Relaxed structures from a DFT study of these cases:
- a layer of atomic H on the Ru(0001) surface; 15.7 H atoms/nm²
- subsurface interstitial H under the Ru(0001) surface
- inward diffusion of H at the Ru(0001) surface
- outward diffusion of H at the Ru(0001) surface
- the transition state for diffusion of H into the Ru(0001) surface

They can include metastable forms, forms that only their symmetry keeps from distorting, and reference structures, such as a clean host or a free molecule. Many lattices were held, and may come from another functional. Learned potentials proposed many of the starting structures, and made any amorphous part.

A slab (9 H and 54 Ru atoms), relaxed in rev-vdW-DF2 with the first 18 atoms held:
63
Lattice="8.127 0 0 -4.0635 7.0382 0 0 0 24.2" pbc="T T F"
Ru 0 1.564 5.5
Ru 2.709 1.564 5.5
Ru 5.418 1.564 5.5
Ru -1.355 3.91 5.5
Ru 1.354 3.91 5.5
Ru 4.064 3.91 5.5
Ru -2.709 6.256 5.5
Ru 0 6.256 5.5
Ru 2.709 6.256 5.5
Ru 1.355 0.782 7.637
Ru 4.064 0.782 7.637
Ru 6.772 0.782 7.637
Ru 0 3.128 7.637
Ru 2.709 3.128 7.637
Ru 5.418 3.128 7.637
Ru -1.355 5.474 7.637
Ru 1.355 5.474 7.637
Ru 4.064 5.474 7.637
Ru 0 1.563 9.754
Ru 2.709 1.563 9.754
Ru 5.418 1.563 9.754
Ru -1.355 3.909 9.754
Ru 1.354 3.909 9.754
Ru 4.063 3.909 9.754
Ru -2.709 6.255 9.754
Ru 0 6.255 9.754
Ru 2.709 6.256 9.754
Ru 1.354 0.781 11.917
Ru 4.063 0.781 11.917
Ru 6.772 0.781 11.917
Ru 0 3.127 11.917
Ru 2.709 3.127 11.917
Ru 5.417 3.127 11.917
Ru -1.355 5.473 11.917
Ru 1.354 5.473 11.917
Ru 4.063 5.473 11.917
Ru -0.001 1.565 14.048
Ru 2.708 1.565 14.048
Ru 5.417 1.565 14.048
Ru -1.355 3.911 14.048
Ru 1.354 3.911 14.048
Ru 4.063 3.911 14.048
Ru -2.709 6.257 14.048
Ru -0.001 6.257 14.048
Ru 2.708 6.257 14.049
Ru 1.354 0.783 16.156
Ru 4.063 0.783 16.156
Ru 6.772 0.783 16.156
Ru 0 3.129 16.156
Ru 2.709 3.129 16.156
Ru 5.418 3.129 16.156
Ru -1.355 5.475 16.156
Ru 1.354 5.475 16.156
Ru 4.063 5.475 16.156
H 0 0.002 17.211
H 2.71 0.001 17.211
H 5.418 0.002 17.211
H -1.354 2.347 17.211
H 1.355 2.348 17.211
H 4.064 2.347 17.211
H -2.708 4.693 17.211
H 0 4.693 17.211
H 2.709 4.693 17.211

A slab (9 H and 54 Ru atoms), relaxed in rev-vdW-DF2 with the first 18 atoms held:
63
Lattice="8.127 0 0 -4.0635 7.0382 0 0 0 24.2" pbc="T T F"
Ru 0 1.564 5.5
Ru 2.709 1.564 5.5
Ru 5.418 1.564 5.5
Ru -1.355 3.91 5.5
Ru 1.354 3.91 5.5
Ru 4.064 3.91 5.5
Ru -2.709 6.256 5.5
Ru 0 6.256 5.5
Ru 2.709 6.256 5.5
Ru 1.355 0.782 7.637
Ru 4.064 0.782 7.637
Ru 6.772 0.782 7.637
Ru 0 3.128 7.637
Ru 2.709 3.128 7.637
Ru 5.418 3.128 7.637
Ru -1.355 5.474 7.637
Ru 1.355 5.474 7.637
Ru 4.064 5.474 7.637
Ru 0.001 1.565 9.763
Ru 2.71 1.565 9.763
Ru 5.419 1.565 9.763
Ru -1.354 3.911 9.763
Ru 1.355 3.911 9.763
Ru 4.064 3.911 9.763
Ru -2.708 6.257 9.763
Ru 0.001 6.257 9.763
Ru 2.71 6.257 9.763
Ru 1.356 0.783 11.926
Ru 4.065 0.783 11.926
Ru 6.774 0.783 11.926
Ru 0.002 3.129 11.926
Ru 2.711 3.129 11.926
Ru 5.42 3.129 11.926
Ru -1.353 5.475 11.926
Ru 1.356 5.475 11.926
Ru 4.065 5.475 11.926
Ru 0.002 1.565 14.048
Ru 2.712 1.565 14.048
Ru 5.42 1.565 14.048
Ru -1.352 3.911 14.048
Ru 1.357 3.911 14.048
Ru 4.066 3.911 14.048
Ru -2.707 6.257 14.048
Ru 0.003 6.257 14.048
Ru 2.711 6.257 14.048
Ru 1.356 0.784 16.16
Ru 4.065 0.783 16.16
Ru 6.774 0.783 16.16
Ru 0.002 3.13 16.16
Ru 2.711 3.13 16.16
Ru 5.42 3.13 16.16
Ru -1.353 5.476 16.16
Ru 1.356 5.476 16.16
Ru 4.065 5.476 16.16
H 0.001 1.566 17.201
H 2.71 1.566 17.201
H 5.419 1.566 17.201
H -1.353 3.912 17.201
H 1.356 3.911 17.201
H 4.064 3.911 17.201
H -2.708 6.258 17.2
H 0.001 6.258 17.201
H 2.71 6.258 17.201

A slab (9 H and 54 Ru atoms), relaxed in rev-vdW-DF2 with the first 18 atoms held:
63
Lattice="8.127 0 0 -4.0635 7.0382 0 0 0 24.2" pbc="T T F"
Ru 0 1.564 5.5
Ru 2.709 1.564 5.5
Ru 5.418 1.564 5.5
Ru -1.355 3.91 5.5
Ru 1.354 3.91 5.5
Ru 4.064 3.91 5.5
Ru -2.709 6.256 5.5
Ru 0 6.256 5.5
Ru 2.709 6.256 5.5
Ru 1.355 0.782 7.637
Ru 4.064 0.782 7.637
Ru 6.772 0.782 7.637
Ru 0 3.128 7.637
Ru 2.709 3.128 7.637
Ru 5.418 3.128 7.637
Ru -1.355 5.474 7.637
Ru 1.355 5.474 7.637
Ru 4.064 5.474 7.637
Ru -0.001 1.562 9.76
Ru 2.71 1.561 9.759
Ru 5.418 1.563 9.757
Ru -1.355 3.908 9.757
Ru 1.354 3.911 9.755
Ru 4.064 3.908 9.757
Ru -2.709 6.258 9.751
Ru -0.001 6.258 9.758
Ru 2.71 6.258 9.759
Ru 1.354 0.779 11.923
Ru 4.06 0.776 11.93
Ru 6.776 0.777 11.93
Ru -0.011 3.122 11.908
Ru 2.72 3.122 11.908
Ru 5.418 3.134 11.921
Ru -1.356 5.475 11.921
Ru 1.354 5.49 11.915
Ru 4.065 5.475 11.921
Ru 5.418 1.57 14.045
Ru 1.355 3.909 13.96
Ru -2.709 6.256 14.047
Ru 0.003 1.569 14.064
Ru 2.705 1.569 14.063
Ru -1.346 3.907 14.058
Ru 4.055 3.907 14.058
Ru -0.002 6.246 14.078
Ru 2.711 6.246 14.078
H 1.354 3.895 15.726
Ru 4.045 0.764 16.146
Ru 6.79 0.764 16.146
Ru 5.418 3.171 16.118
Ru -1.363 5.46 16.14
Ru 4.072 5.459 16.14
Ru 1.354 0.774 16.167
Ru -0.126 3.082 16.245
Ru 2.835 3.082 16.244
Ru 1.354 5.585 16.239
H 1.354 2.316 17.209
H -0.04 4.686 17.235
H 2.748 4.685 17.235
H -4.041 7.026 17.214
H -1.378 7.026 17.214
H 5.418 0.008 17.286
H 4.077 2.358 17.291
H 6.759 2.358 17.291

A slab (9 H and 54 Ru atoms), relaxed in rev-vdW-DF2 with the first 18 atoms held:
63
Lattice="8.127 0 0 -4.0635 7.0382 0 0 0 24.2" pbc="T T F"
Ru 0 1.564 5.5
Ru 2.709 1.564 5.5
Ru 5.418 1.564 5.5
Ru -1.355 3.91 5.5
Ru 1.354 3.91 5.5
Ru 4.064 3.91 5.5
Ru -2.709 6.256 5.5
Ru 0 6.256 5.5
Ru 2.709 6.256 5.5
Ru 1.355 0.782 7.637
Ru 4.064 0.782 7.637
Ru 6.772 0.782 7.637
Ru 0 3.128 7.637
Ru 2.709 3.128 7.637
Ru 5.418 3.128 7.637
Ru -1.355 5.474 7.637
Ru 1.355 5.474 7.637
Ru 4.064 5.474 7.637
Ru -0.002 1.565 9.758
Ru 2.71 1.563 9.759
Ru 5.418 1.564 9.757
Ru -1.352 3.909 9.752
Ru 1.353 3.912 9.758
Ru 4.061 3.911 9.759
Ru -2.71 6.258 9.759
Ru 0 6.257 9.757
Ru 2.709 6.257 9.761
Ru 1.343 0.783 11.909
Ru 4.066 0.781 11.935
Ru 6.78 0.782 11.919
Ru -0.001 3.129 11.927
Ru 2.702 3.138 11.909
Ru 5.424 3.137 11.909
Ru -1.359 5.466 11.909
Ru 1.358 5.469 11.919
Ru 4.063 5.475 11.929
Ru 2.653 1.597 14.01
Ru 5.471 1.603 14.025
Ru -0.007 6.192 14.025
Ru 0.001 1.554 14.083
Ru -1.365 3.918 14.073
Ru 1.364 3.916 14.083
Ru 4.062 3.899 14.055
Ru -2.699 6.263 14.055
Ru 2.704 6.26 14.069
H 4.057 0.787 14.742
Ru 4.084 5.463 16.13
Ru 1.341 0.756 16.178
Ru 6.78 0.773 16.175
Ru -0.019 3.141 16.177
Ru 2.726 3.155 16.178
Ru 5.417 3.165 16.152
Ru -1.387 5.459 16.152
Ru 1.367 5.474 16.176
Ru 4.065 0.783 16.428
H -1.343 2.364 17.219
H 1.342 2.354 17.196
H -0.009 4.676 17.22
H 2.721 4.685 17.23
H -4.051 7.033 17.229
H 2.695 0.002 17.319
H 5.417 0.003 17.333
H 4.056 2.359 17.318

A slab (9 H and 54 Ru atoms), relaxed in rev-vdW-DF2 with the first 18 atoms held:
63
Lattice="8.127 0 0 -4.0635 7.0382 0 0 0 24.2" pbc="T T F"
Ru 0 1.564 5.5
Ru 2.709 1.564 5.5
Ru 5.418 1.564 5.5
Ru -1.355 3.91 5.5
Ru 1.354 3.91 5.5
Ru 4.064 3.91 5.5
Ru -2.709 6.256 5.5
Ru 0 6.256 5.5
Ru 2.709 6.256 5.5
Ru 1.355 0.782 7.637
Ru 4.064 0.782 7.637
Ru 6.772 0.782 7.637
Ru 0 3.128 7.637
Ru 2.709 3.128 7.637
Ru 5.418 3.128 7.637
Ru -1.355 5.474 7.637
Ru 1.355 5.474 7.637
Ru 4.064 5.474 7.637
Ru -0.001 1.563 9.759
Ru 2.71 1.563 9.759
Ru 5.418 1.564 9.759
Ru -1.353 3.909 9.755
Ru 1.355 3.911 9.759
Ru 4.062 3.909 9.755
Ru -2.709 6.257 9.756
Ru 0 6.256 9.759
Ru 2.709 6.256 9.759
Ru 1.355 0.774 11.916
Ru 4.069 0.778 11.923
Ru 6.768 0.778 11.923
Ru -0.006 3.132 11.916
Ru 2.716 3.131 11.916
Ru 5.418 3.13 11.92
Ru -1.358 5.471 11.92
Ru 1.355 5.48 11.923
Ru 4.067 5.471 11.919
Ru -0.02 1.551 14.027
Ru 2.73 1.551 14.028
Ru 1.355 3.932 14.027
Ru 5.418 1.569 14.071
Ru -1.354 3.908 14.056
Ru 4.063 3.908 14.055
Ru -2.709 6.256 14.055
Ru -0.005 6.252 14.072
Ru 2.714 6.252 14.072
H 1.353 2.345 15.167
Ru 5.418 3.143 16.135
Ru -1.369 5.464 16.135
Ru 4.078 5.464 16.135
Ru 1.355 0.725 16.217
Ru 4.078 0.772 16.164
Ru 6.758 0.772 16.164
Ru -0.048 3.155 16.217
Ru 2.758 3.154 16.217
Ru 1.355 5.49 16.163
H -1.345 2.374 17.244
H 4.055 2.373 17.244
H -0.02 4.668 17.244
H 2.73 4.669 17.244
H -4.034 7.03 17.244
H -1.384 7.03 17.244
H 1.355 7.037 17.247
H 1.354 2.344 17.256

A slab (9 H and 54 Ru atoms), relaxed in rev-vdW-DF2 with the first 18 atoms held:
63
Lattice="8.127 0 0 -4.0635 7.0382 0 0 0 24.2" pbc="T T F"
Ru 0 1.564 5.5
Ru 2.709 1.564 5.5
Ru 5.418 1.564 5.5
Ru -1.355 3.91 5.5
Ru 1.354 3.91 5.5
Ru 4.064 3.91 5.5
Ru -2.709 6.256 5.5
Ru 0 6.256 5.5
Ru 2.709 6.256 5.5
Ru 1.355 0.782 7.637
Ru 4.064 0.782 7.637
Ru 6.772 0.782 7.637
Ru 0 3.128 7.637
Ru 2.709 3.128 7.637
Ru 5.418 3.128 7.637
Ru -1.355 5.474 7.637
Ru 1.355 5.474 7.637
Ru 4.064 5.474 7.637
Ru -0.005 1.561 9.758
Ru 2.714 1.561 9.758
Ru 5.418 1.562 9.757
Ru -1.356 3.911 9.754
Ru 1.354 3.916 9.758
Ru 4.065 3.911 9.754
Ru -2.709 6.254 9.754
Ru 0.002 6.257 9.757
Ru 2.707 6.257 9.757
Ru 1.355 0.748 11.898
Ru 4.073 0.776 11.929
Ru 6.763 0.776 11.929
Ru -0.029 3.144 11.898
Ru 2.738 3.144 11.898
Ru 5.418 3.127 11.923
Ru -1.353 5.475 11.922
Ru 1.354 5.485 11.929
Ru 4.062 5.475 11.922
H 1.355 2.345 12.97
Ru -0.024 1.549 14.084
Ru 2.733 1.549 14.084
Ru 5.418 1.571 14.071
Ru -1.36 3.912 14.057
Ru 1.354 3.937 14.084
Ru 4.069 3.912 14.057
Ru -2.709 6.249 14.057
Ru -0.006 6.251 14.071
Ru 2.715 6.252 14.071
Ru 5.418 3.148 16.145
Ru -1.373 5.463 16.145
Ru 4.081 5.463 16.145
Ru 1.354 0.75 16.18
Ru 4.068 0.778 16.177
Ru 6.768 0.779 16.177
Ru -0.027 3.143 16.18
Ru 2.735 3.143 16.18
Ru 1.354 5.479 16.177
H 1.354 2.345 17.195
H -1.351 2.351 17.232
H 4.06 2.351 17.232
H -0.003 4.685 17.232
H 2.713 4.686 17.232
H -4.057 7.037 17.232
H -1.361 7.037 17.232
H 1.355 7.037 17.255

A slab (9 H and 54 Ru atoms), relaxed in rev-vdW-DF2 with the first 18 atoms held:
63
Lattice="8.127 0 0 -4.0635 7.0382 0 0 0 24.2" pbc="T T F"
Ru 0 1.564 5.5
Ru 2.709 1.564 5.5
Ru 5.418 1.564 5.5
Ru -1.355 3.91 5.5
Ru 1.354 3.91 5.5
Ru 4.064 3.91 5.5
Ru -2.709 6.256 5.5
Ru 0 6.256 5.5
Ru 2.709 6.256 5.5
Ru 1.355 0.782 7.637
Ru 4.064 0.782 7.637
Ru 6.772 0.782 7.637
Ru 0 3.128 7.637
Ru 2.709 3.128 7.637
Ru 5.418 3.128 7.637
Ru -1.355 5.474 7.637
Ru 1.355 5.474 7.637
Ru 4.064 5.474 7.637
Ru 4.066 3.914 9.749
Ru -2.712 6.251 9.749
Ru -0.009 1.565 9.753
Ru 2.71 1.564 9.765
Ru 5.425 1.564 9.752
Ru -1.353 3.909 9.758
Ru 1.349 3.917 9.753
Ru 0.003 6.25 9.752
Ru 2.708 6.257 9.756
Ru 1.271 0.733 11.894
Ru 4.149 0.733 11.903
Ru 6.77 0.795 11.94
Ru 0.005 3.125 11.928
Ru 5.411 3.124 11.927
Ru 2.709 3.225 11.894
Ru -1.355 5.481 11.926
Ru 1.341 5.469 11.94
Ru 4.076 5.466 11.928
H 2.708 1.564 12.42
Ru -0.001 1.564 14.07
Ru 5.42 1.571 14.084
Ru -1.354 3.909 14.059
Ru 1.354 3.911 14.07
Ru 4.062 3.913 14.064
Ru -2.712 6.255 14.064
Ru -0.005 6.25 14.084
Ru 2.716 6.251 14.087
Ru 2.705 1.565 14.17
Ru 1.348 0.753 16.201
Ru 4.076 0.774 16.197
Ru 6.769 0.775 16.184
Ru -0.026 3.142 16.18
Ru 2.731 3.146 16.2
Ru 5.424 3.149 16.152
Ru -1.37 5.457 16.152
Ru 1.358 5.48 16.184
Ru 4.076 5.466 16.158
H 1.354 2.346 17.211
H -1.351 2.361 17.236
H 4.063 2.361 17.24
H -0.012 4.68 17.236
H -1.369 7.03 17.239
H 2.72 4.711 17.251
H 1.382 7.022 17.267
H 4.051 7.018 17.252

A slab (9 H and 54 Ru atoms), relaxed in rev-vdW-DF2 with the first 18 atoms held:
63
Lattice="8.127 0 0 -4.0635 7.0382 0 0 0 24.2" pbc="T T F"
Ru 0 1.564 5.5
Ru 2.709 1.564 5.5
Ru 5.418 1.564 5.5
Ru -1.355 3.91 5.5
Ru 1.354 3.91 5.5
Ru 4.064 3.91 5.5
Ru -2.709 6.256 5.5
Ru 0 6.256 5.5
Ru 2.709 6.256 5.5
Ru 1.355 0.782 7.637
Ru 4.064 0.782 7.637
Ru 6.772 0.782 7.637
Ru 0 3.128 7.637
Ru 2.709 3.128 7.637
Ru 5.418 3.128 7.637
Ru -1.355 5.474 7.637
Ru 1.355 5.474 7.637
Ru 4.064 5.474 7.637
Ru -0.002 1.563 9.761
Ru 2.711 1.563 9.761
Ru 5.418 1.568 9.762
Ru -1.356 3.907 9.759
Ru 1.354 3.896 9.753
Ru 4.065 3.907 9.759
Ru -2.709 6.257 9.756
Ru -0.012 6.263 9.751
Ru 2.721 6.263 9.751
Ru 1.355 5.475 11.822
Ru 1.355 0.78 11.928
Ru 4.064 0.785 11.93
Ru 6.772 0.785 11.93
Ru -0.003 3.123 11.922
Ru 2.713 3.123 11.922
Ru 5.418 3.128 11.933
Ru -1.36 5.474 11.919
Ru 4.069 5.474 11.919
H 1.355 5.488 13.538
Ru -0.009 1.572 14.067
Ru 2.718 1.572 14.067
Ru 5.418 1.567 14.085
Ru 1.355 3.831 14.098
Ru -1.348 3.914 14.063
Ru 4.058 3.914 14.063
Ru -2.709 6.244 14.06
Ru -0.08 6.294 14.115
Ru 2.79 6.294 14.115
Ru 1.355 0.765 16.182
Ru 4.063 0.788 16.196
Ru 6.774 0.789 16.196
Ru -0.023 3.133 16.193
Ru 2.732 3.133 16.193
Ru 5.418 3.145 16.157
Ru -1.379 5.464 16.172
Ru 1.355 5.481 16.184
Ru 4.089 5.465 16.172
H 0.02 0 17.242
H 2.69 0 17.242
H 1.355 2.341 17.217
H 0 4.689 17.239
H 2.711 4.689 17.239
H -1.374 2.379 17.255
H 4.083 2.379 17.255
H 1.355 7.029 17.253

A slab (9 H and 54 Ru atoms), relaxed in rev-vdW-DF2 with the first 18 atoms held:
63
Lattice="8.127 0 0 -4.0635 7.0382 0 0 0 24.2" pbc="T T F"
Ru 0 1.564 5.5
Ru 2.709 1.564 5.5
Ru 5.418 1.564 5.5
Ru -1.355 3.91 5.5
Ru 1.354 3.91 5.5
Ru 4.064 3.91 5.5
Ru -2.709 6.256 5.5
Ru 0 6.256 5.5
Ru 2.709 6.256 5.5
Ru 1.355 0.782 7.637
Ru 4.064 0.782 7.637
Ru 6.772 0.782 7.637
Ru 0 3.128 7.637
Ru 2.709 3.128 7.637
Ru 5.418 3.128 7.637
Ru -1.355 5.474 7.637
Ru 1.355 5.474 7.637
Ru 4.064 5.474 7.637
Ru -0.001 1.564 9.759
Ru 2.709 1.564 9.759
Ru 5.418 1.563 9.758
Ru -1.352 3.909 9.753
Ru 1.354 3.911 9.759
Ru 4.06 3.908 9.753
Ru -2.709 6.26 9.754
Ru 0 6.256 9.758
Ru 2.708 6.256 9.758
Ru 1.354 0.781 11.919
Ru 4.067 0.78 11.924
Ru 6.767 0.78 11.924
Ru -0.002 3.129 11.919
Ru 2.71 3.129 11.919
Ru 5.417 3.124 11.911
Ru -1.352 5.476 11.911
Ru 1.354 5.479 11.924
Ru 4.06 5.476 11.911
Ru -1.337 3.899 14.029
Ru 4.043 3.899 14.029
Ru -2.71 6.278 14.029
Ru 0.002 1.566 14.055
Ru 2.705 1.566 14.056
Ru 5.416 1.572 14.063
Ru 1.353 3.906 14.055
Ru -0.008 6.253 14.063
Ru 2.714 6.253 14.062
H 5.417 4.691 15.336
Ru 1.353 0.771 16.164
Ru 4.06 0.783 16.155
Ru 6.773 0.783 16.154
Ru -0.01 3.133 16.164
Ru 2.717 3.134 16.165
Ru 5.417 3.057 16.17
Ru -1.295 5.509 16.17
Ru 1.353 5.472 16.154
Ru 4.001 5.51 16.169
H 5.418 0 17.209
H 1.353 2.346 17.207
H -1.357 2.36 17.242
H 4.064 2.361 17.243
H -0.014 4.686 17.242
H 2.721 4.686 17.242
H -4.052 7.029 17.242
H -1.368 7.029 17.243

A slab (9 H and 54 Ru atoms), relaxed in rev-vdW-DF2 with the first 18 atoms held:
63
Lattice="8.127 0 0 -4.0635 7.0382 0 0 0 24.2" pbc="T T F"
Ru 0 1.564 5.5
Ru 2.709 1.564 5.5
Ru 5.418 1.564 5.5
Ru -1.355 3.91 5.5
Ru 1.354 3.91 5.5
Ru 4.064 3.91 5.5
Ru -2.709 6.256 5.5
Ru 0 6.256 5.5
Ru 2.709 6.256 5.5
Ru 1.355 0.782 7.637
Ru 4.064 0.782 7.637
Ru 6.772 0.782 7.637
Ru 0 3.128 7.637
Ru 2.709 3.128 7.637
Ru 5.418 3.128 7.637
Ru -1.355 5.474 7.637
Ru 1.355 5.474 7.637
Ru 4.064 5.474 7.637
Ru 0.002 1.565 9.758
Ru 2.707 1.565 9.758
Ru 5.418 1.569 9.756
Ru -1.354 3.91 9.753
Ru 1.354 3.908 9.758
Ru 4.063 3.91 9.753
Ru -2.709 6.257 9.754
Ru -0.004 6.254 9.756
Ru 2.713 6.254 9.756
Ru 1.355 0.78 11.924
Ru 4.038 0.797 11.906
Ru 6.798 0.797 11.906
Ru -0.002 3.13 11.924
Ru 2.711 3.129 11.923
Ru 5.418 3.137 11.918
Ru 1.355 5.445 11.906
Ru -1.361 5.47 11.918
Ru 4.071 5.47 11.918
H 5.418 0.001 12.982
Ru 0.009 1.569 14.061
Ru 2.701 1.569 14.061
Ru 5.419 1.605 14.096
Ru -1.356 3.911 14.052
Ru 1.355 3.901 14.061
Ru 4.065 3.911 14.052
Ru -0.034 6.237 14.096
Ru 2.744 6.237 14.096
Ru -2.708 6.255 14.051
Ru 1.355 0.763 16.172
Ru 4.064 0.783 16.175
Ru 6.774 0.783 16.176
Ru -0.016 3.139 16.172
Ru 2.727 3.139 16.172
Ru 5.419 3.146 16.154
Ru -1.369 5.467 16.154
Ru 1.355 5.474 16.175
Ru 4.079 5.467 16.154
H 5.419 0 17.237
H 1.355 2.347 17.201
H -1.355 2.365 17.231
H 4.065 2.365 17.231
H -0.016 4.685 17.231
H 2.726 4.685 17.231
H -4.047 7.029 17.231
H -1.369 7.029 17.231

A slab (9 H and 54 Ru atoms), relaxed in rev-vdW-DF2 with the first 18 atoms held:
63
Lattice="8.127 0 0 -4.0635 7.0382 0 0 0 24.2" pbc="T T F"
Ru 0 1.564 5.5
Ru 2.709 1.564 5.5
Ru 5.418 1.564 5.5
Ru -1.355 3.91 5.5
Ru 1.354 3.91 5.5
Ru 4.064 3.91 5.5
Ru -2.709 6.256 5.5
Ru 0 6.256 5.5
Ru 2.709 6.256 5.5
Ru 1.355 0.782 7.637
Ru 4.064 0.782 7.637
Ru 6.772 0.782 7.637
Ru 0 3.128 7.637
Ru 2.709 3.128 7.637
Ru 5.418 3.128 7.637
Ru -1.355 5.474 7.637
Ru 1.355 5.474 7.637
Ru 4.064 5.474 7.637
Ru -0.001 1.564 9.76
Ru 2.71 1.564 9.76
Ru 5.418 1.564 9.758
Ru -1.352 3.909 9.758
Ru 1.354 3.911 9.76
Ru 4.061 3.909 9.758
Ru -2.709 6.259 9.758
Ru -0.001 6.256 9.758
Ru 2.709 6.256 9.758
Ru 1.355 0.785 11.921
Ru 4.061 0.783 11.924
Ru 6.775 0.783 11.924
Ru 0.003 3.126 11.921
Ru 2.706 3.126 11.921
Ru 5.418 3.131 11.915
Ru -1.357 5.473 11.915
Ru 1.355 5.471 11.924
Ru 4.066 5.473 11.915
Ru 5.418 1.599 14.038
Ru -0.03 6.239 14.038
Ru 2.739 6.239 14.039
Ru 0.002 1.565 14.06
Ru 2.707 1.566 14.061
Ru -1.356 3.911 14.054
Ru 1.355 3.907 14.061
Ru 4.065 3.912 14.054
Ru -2.709 6.255 14.054
H 5.417 0 15.154
Ru 5.418 3.164 16.142
Ru -1.385 5.457 16.142
Ru 4.095 5.457 16.142
Ru 1.355 0.758 16.162
Ru 4.04 0.796 16.216
Ru 6.797 0.796 16.216
Ru -0.021 3.14 16.161
Ru 2.731 3.141 16.162
Ru 1.355 5.447 16.216
H 0.004 0.011 17.238
H 2.706 0.011 17.238
H -1.344 2.344 17.238
H 1.355 2.347 17.18
H 4.053 2.344 17.238
H 0.007 4.684 17.238
H 2.702 4.684 17.238
H 5.418 0.001 17.286
